Relaxed structures from a DFT study of the Ni adatom on Si-terminated fluorite NiSi2(111)

They can include metastable forms and reference structures, such as a clean host or a free molecule. Learned potentials proposed many of the starting structures, and made any amorphous part.

The clean face (3 Ni and 6 Si atoms), relaxed in r2SCAN with the first 3 atoms held:
9
Lattice="3.8085 0 0 1.9043 3.2983 0 0 0 23" pbc="T T F"
Si 0 0 6.5
Ni 3.808 2.199 7.277
Si 1.904 1.099 8.055
Si 3.808 2.199 9.577
Ni 1.904 1.099 10.385
Si 0 0 11.162
Si 1.904 1.099 12.745
Ni 0 0 13.45
Si 3.808 2.199 14.155

A slab (27 Ni and 54 Si atoms), relaxed in r2SCAN with the first 27 atoms held:
81
Lattice="11.4256 0 0 5.7128 9.8949 0 0 0 23" pbc="T T F"
Si 0 0 6.5
Si 3.808 0 6.5
Si 7.617 0 6.5
Si 1.904 3.298 6.5
Si 5.713 3.298 6.5
Si 9.521 3.298 6.5
Si 3.808 6.597 6.5
Si 7.617 6.597 6.5
Si 11.426 6.597 6.5
Ni 3.809 2.199 7.277
Ni 7.617 2.199 7.277
Ni 11.426 2.199 7.277
Ni 5.713 5.497 7.277
Ni 9.521 5.497 7.277
Ni 13.33 5.497 7.277
Ni 7.617 8.796 7.277
Ni 11.426 8.796 7.277
Ni 15.234 8.796 7.277
Si 1.904 1.099 8.055
Si 5.713 1.099 8.055
Si 9.521 1.099 8.055
Si 3.808 4.398 8.055
Si 7.617 4.398 8.055
Si 11.426 4.398 8.055
Si 5.713 7.696 8.055
Si 9.521 7.696 8.055
Si 13.33 7.696 8.055
Si 3.809 2.199 9.577
Si 7.617 2.199 9.577
Si 11.426 2.199 9.577
Si 5.713 5.497 9.577
Si 9.521 5.497 9.577
Si 13.33 5.497 9.577
Si 7.617 8.796 9.577
Si 11.426 8.796 9.577
Si 15.234 8.796 9.577
Ni 1.904 1.099 10.385
Ni 5.713 1.099 10.385
Ni 9.521 1.099 10.385
Ni 3.808 4.398 10.385
Ni 7.617 4.398 10.385
Ni 11.426 4.398 10.385
Ni 5.713 7.696 10.385
Ni 9.521 7.696 10.385
Ni 13.33 7.696 10.385
Si 0 0 11.16
Si 3.808 0 11.16
Si 7.617 0 11.16
Si 1.904 3.298 11.16
Si 5.713 3.298 11.16
Si 9.521 3.298 11.16
Si 3.808 6.597 11.16
Si 7.617 6.597 11.16
Si 11.426 6.597 11.16
Si 1.904 1.099 12.744
Si 5.713 1.099 12.744
Si 9.521 1.099 12.744
Si 3.808 4.398 12.744
Si 7.617 4.398 12.744
Si 11.426 4.398 12.744
Si 5.713 7.696 12.744
Si 9.521 7.696 12.744
Si 13.33 7.696 12.744
Ni 0 0 13.449
Ni 3.808 0 13.449
Ni 7.617 0 13.449
Ni 1.904 3.298 13.449
Ni 5.713 3.298 13.449
Ni 9.521 3.298 13.449
Ni 3.808 6.597 13.449
Ni 7.617 6.597 13.449
Ni 11.426 6.597 13.449
Si 3.809 2.199 14.149
Si 7.617 2.199 14.149
Si 11.426 2.199 14.149
Si 5.713 5.497 14.149
Si 9.521 5.497 14.149
Si 13.33 5.497 14.149
Si 7.617 8.796 14.149
Si 11.426 8.796 14.149
Si 15.234 8.796 14.149

A slab (28 Ni and 54 Si atoms), relaxed in r2SCAN with the first 27 atoms held:
82
Lattice="11.4256 0 0 5.7128 9.8949 0 0 0 23" pbc="T T F"
Si 0 0 6.5
Si 3.808 0 6.5
Si 7.617 0 6.5
Si 1.904 3.298 6.5
Si 5.713 3.298 6.5
Si 9.521 3.298 6.5
Si 3.808 6.597 6.5
Si 7.617 6.597 6.5
Si 11.426 6.597 6.5
Ni 3.809 2.199 7.277
Ni 7.617 2.199 7.277
Ni 11.426 2.199 7.277
Ni 5.713 5.497 7.277
Ni 9.521 5.497 7.277
Ni 13.33 5.497 7.277
Ni 7.617 8.796 7.277
Ni 11.426 8.796 7.277
Ni 15.234 8.796 7.277
Si 1.904 1.099 8.055
Si 5.713 1.099 8.055
Si 9.521 1.099 8.055
Si 3.808 4.398 8.055
Si 7.617 4.398 8.055
Si 11.426 4.398 8.055
Si 5.713 7.696 8.055
Si 9.521 7.696 8.055
Si 13.33 7.696 8.055
Si 3.819 2.205 9.568
Si 7.617 2.204 9.585
Si 11.414 2.205 9.568
Si 5.717 5.495 9.585
Si 9.517 5.495 9.585
Si 13.33 5.5 9.58
Si 7.617 8.783 9.568
Si 11.428 8.794 9.58
Si 15.232 8.794 9.58
Ni 1.904 1.1 10.321
Ni 5.712 1.101 10.391
Ni 9.522 1.102 10.391
Ni 3.81 4.396 10.39
Ni 7.617 4.398 10.412
Ni 11.424 4.396 10.39
Ni 5.715 7.696 10.39
Ni 9.519 7.696 10.391
Ni 13.33 7.696 10.388
Si 0 0 11.152
Si 3.808 0 11.152
Si 7.617 -0.001 11.163
Si 1.904 3.298 11.152
Si 5.711 3.297 11.189
Si 9.523 3.297 11.189
Si 7.617 6.599 11.189
Si 11.426 6.597 11.163
Si 15.233 6.597 11.163
Si 1.905 1.099 12.558
Si 13.33 7.696 12.748
Si 5.711 1.105 12.757
Si 9.524 1.105 12.757
Si 3.813 4.392 12.756
Si 7.618 4.397 12.781
Si 11.422 4.392 12.757
Si 5.72 7.695 12.757
Si 9.515 7.695 12.757
Ni 0.004 0.001 13.436
Ni 3.806 0.002 13.436
Ni 7.617 0.001 13.448
Ni 1.905 3.294 13.436
Ni 3.81 6.596 13.448
Ni 11.425 6.596 13.448
Ni 5.712 3.297 13.495
Ni 9.524 3.297 13.495
Ni 7.618 6.598 13.495
Si 3.828 2.209 14.215
Si 7.617 2.188 14.18
Si 11.407 2.209 14.215
Si 5.704 5.502 14.179
Si 9.531 5.502 14.179
Si 13.33 5.499 14.153
Si 7.618 8.773 14.215
Si 11.428 8.794 14.153
Si 15.232 8.794 14.153
Ni 1.905 1.099 14.733

A slab (28 Ni and 54 Si atoms), relaxed in r2SCAN with the first 27 atoms held:
82
Lattice="11.4256 0 0 5.7128 9.8949 0 0 0 23" pbc="T T F"
Si 0 0 6.5
Si 3.808 0 6.5
Si 7.617 0 6.5
Si 1.904 3.298 6.5
Si 5.713 3.298 6.5
Si 9.521 3.298 6.5
Si 3.808 6.597 6.5
Si 7.617 6.597 6.5
Si 11.426 6.597 6.5
Ni 3.809 2.199 7.277
Ni 7.617 2.199 7.277
Ni 11.426 2.199 7.277
Ni 5.713 5.497 7.277
Ni 9.521 5.497 7.277
Ni 13.33 5.497 7.277
Ni 7.617 8.796 7.277
Ni 11.426 8.796 7.277
Ni 15.234 8.796 7.277
Si 1.904 1.099 8.055
Si 5.713 1.099 8.055
Si 9.521 1.099 8.055
Si 3.808 4.398 8.055
Si 7.617 4.398 8.055
Si 11.426 4.398 8.055
Si 5.713 7.696 8.055
Si 9.521 7.696 8.055
Si 13.33 7.696 8.055
Si 3.809 2.199 9.575
Si 7.617 2.188 9.589
Si 11.425 2.199 9.575
Si 5.704 5.503 9.589
Si 9.531 5.502 9.589
Si 13.33 5.482 9.593
Si 7.617 8.795 9.575
Si 11.412 8.803 9.593
Si 15.247 8.803 9.593
Ni 1.905 1.099 10.252
Ni 5.698 1.093 10.393
Ni 9.536 1.093 10.393
Ni 3.795 4.388 10.393
Ni 7.617 4.398 10.371
Ni 11.439 4.388 10.393
Ni 5.715 7.712 10.393
Ni 9.519 7.712 10.393
Ni 13.33 7.696 10.377
Si 5.709 3.296 11.151
Si 9.525 3.296 11.151
Si 7.617 6.601 11.151
Si 11.431 6.599 11.159
Si 15.229 6.599 11.159
Si 13.33 9.889 11.159
Si 0.102 0.059 11.268
Si 3.706 0.059 11.268
Si 1.904 3.18 11.268
Ni 1.903 1.1 12.65
Si 5.733 1.077 12.742
Si 9.5 1.077 12.742
Si 3.799 4.427 12.742
Si 7.617 4.397 12.726
Si 11.435 4.427 12.742
Si 5.683 7.689 12.742
Si 9.551 7.689 12.742
Si 13.33 7.696 12.742
Ni 5.712 3.298 13.43
Ni 9.523 3.297 13.43
Ni 7.617 6.598 13.43
Ni 13.33 3.408 13.542
Ni 11.435 6.603 13.455
Ni 15.225 6.602 13.455
Ni 9.615 9.841 13.542
Ni 17.044 9.84 13.542
Ni 13.329 9.884 13.455
Si 3.793 2.19 14.02
Si 11.442 2.189 14.018
Si 7.617 8.813 14.021
Si 7.617 2.193 14.142
Si 5.707 5.5 14.142
Si 9.527 5.5 14.142
Si 13.33 5.537 14.21
Si 11.459 8.776 14.209
Si 15.2 8.776 14.209
Si 1.905 1.099 15.098

A slab (28 Ni and 54 Si atoms), relaxed in r2SCAN with the first 27 atoms held:
82
Lattice="11.4256 0 0 5.7128 9.8949 0 0 0 23" pbc="T T F"
Si 0 0 6.5
Si 3.808 0 6.5
Si 7.617 0 6.5
Si 1.904 3.298 6.5
Si 5.713 3.298 6.5
Si 9.521 3.298 6.5
Si 3.808 6.597 6.5
Si 7.617 6.597 6.5
Si 11.426 6.597 6.5
Ni 3.809 2.199 7.277
Ni 7.617 2.199 7.277
Ni 11.426 2.199 7.277
Ni 5.713 5.497 7.277
Ni 9.521 5.497 7.277
Ni 13.33 5.497 7.277
Ni 7.617 8.796 7.277
Ni 11.426 8.796 7.277
Ni 15.234 8.796 7.277
Si 1.904 1.099 8.055
Si 5.713 1.099 8.055
Si 9.521 1.099 8.055
Si 3.808 4.398 8.055
Si 7.617 4.398 8.055
Si 11.426 4.398 8.055
Si 5.713 7.696 8.055
Si 9.521 7.696 8.055
Si 13.33 7.696 8.055
Si 3.8 2.194 9.581
Si 7.626 2.194 9.581
Si 11.425 2.196 9.589
Si 5.713 5.507 9.581
Si 9.53 5.503 9.576
Si 13.321 5.503 9.576
Si 7.614 8.797 9.589
Si 11.425 8.785 9.576
Si 15.236 8.797 9.589
Ni 1.905 1.1 10.396
Ni 5.713 1.074 10.358
Ni 9.52 1.1 10.396
Ni 3.786 4.411 10.358
Ni 7.639 4.411 10.358
Ni 11.425 4.394 10.392
Ni 5.713 7.695 10.396
Ni 9.518 7.698 10.392
Ni 13.333 7.698 10.392
Si 5.713 3.299 11.007
Si 0 0 11.185
Si 3.808 0.001 11.185
Si 7.617 0.001 11.185
Si 1.904 3.298 11.185
Si 9.521 3.298 11.185
Si 3.809 6.597 11.185
Si 7.616 6.597 11.185
Si 11.425 6.597 11.169
Si 5.713 1.082 12.719
Si 3.793 4.407 12.719
Si 7.632 4.407 12.719
Si 1.913 1.105 12.782
Si 9.512 1.105 12.782
Si 11.425 4.387 12.76
Si 5.713 7.686 12.782
Si 9.512 7.702 12.761
Si 13.339 7.702 12.76
Ni 5.712 3.298 13.169
Ni 0 0 13.463
Ni 3.812 0.013 13.483
Ni 7.613 0.013 13.483
Ni 1.916 3.295 13.483
Ni 9.509 3.295 13.483
Ni 3.817 6.588 13.483
Ni 7.608 6.587 13.483
Ni 11.425 6.597 13.45
Si 11.425 2.201 14.178
Si 9.518 5.495 14.165
Si 13.333 5.495 14.165
Si 7.619 8.794 14.178
Si 11.425 8.8 14.165
Si 15.232 8.795 14.178
Si 3.92 2.264 14.278
Si 7.505 2.264 14.278
Si 5.712 5.369 14.278
Ni 5.712 3.299 15.447
